Relaxed structures: Co3N

In Co3N, one N atom in 6 was replaced by B, S or As. All runs used one cell of 24 atoms, in which the atoms and the lattice relaxed.

B substituting for N in Co3N (P6322), 1 in 6, spin-polarized, relaxed in r2SCAN:
{"group": "R32", "cell": {"a": 7.863, "c": 13.044}, "sites": [["B", "3a", 0, 0, 0], ["Co", "18f", 0.1026, 0.5522, 0.4135], ["Co", "18f", 0.1028, 0.5617, 0.7527], ["Co", "18f", 0.1081, 0.5504, 0.0787], ["N", "6c", 0, 0, 0.3319], ["N", "9e", 0, 0.3356, 0.5]]}

B substituting for N in Co3N (P6322), 1 in 6, spin-polarized, relaxed in PBEsol:
{"group": "R32", "cell": {"a": 7.751, "c": 12.872}, "sites": [["B", "3a", 0, 0, 0], ["Co", "18f", 0.1013, 0.5591, 0.7528], ["Co", "18f", 0.1057, 0.5558, 0.4164], ["Co", "18f", 0.1094, 0.556, 0.0815], ["N", "6c", 0, 0, 0.3315], ["N", "9e", 0, 0.3328, 0.5]]}

S substituting for N in Co3N (P6322), 1 in 6, spin-polarized, relaxed in r2SCAN:
{"group": "R32", "cell": {"a": 7.944, "c": 13.152}, "sites": [["Co", "18f", 0.086, 0.5566, 0.7569], ["Co", "18f", 0.1054, 0.5505, 0.416], ["Co", "18f", 0.1078, 0.2235, 0.4102], ["N", "6c", 0, 0, 0.3297], ["N", "9e", 0, 0.3305, 0.5], ["S", "3a", 0, 0, 0]]}

S substituting for N in Co3N (P6322), 1 in 6, spin-polarized, relaxed in PBEsol:
{"group": "R32", "cell": {"a": 7.851, "c": 12.969}, "sites": [["Co", "18f", 0.0873, 0.5574, 0.7571], ["Co", "18f", 0.1061, 0.55, 0.4179], ["Co", "18f", 0.1104, 0.8886, 0.4117], ["N", "6c", 0, 0, 0.3281], ["N", "9e", 0, 0.3258, 0.5], ["S", "3a", 0, 0, 0]]}

As substituting for N in Co3N (P6322), 1 in 6, spin-polarized, relaxed in r2SCAN:
{"group": "R32", "cell": {"a": 8.035, "c": 13.263}, "sites": [["As", "3a", 0, 0, 0], ["Co", "18f", 0.0706, 0.5663, 0.7661], ["Co", "18f", 0.0989, 0.2197, 0.4068], ["Co", "18f", 0.1005, 0.5407, 0.4147], ["N", "6c", 0, 0, 0.3259], ["N", "9e", 0, 0.3256, 0.5]]}

As substituting for N in Co3N (P6322), 1 in 6, spin-polarized, relaxed in PBEsol:
{"group": "R32", "cell": {"a": 7.932, "c": 13.036}, "sites": [["As", "3a", 0, 0, 0], ["Co", "18f", 0.0722, 0.5592, 0.7633], ["Co", "18f", 0.101, 0.5416, 0.4178], ["Co", "18f", 0.1047, 0.2187, 0.407], ["N", "6c", 0, 0, 0.3225], ["N", "9e", 0, 0.3201, 0.5]]}
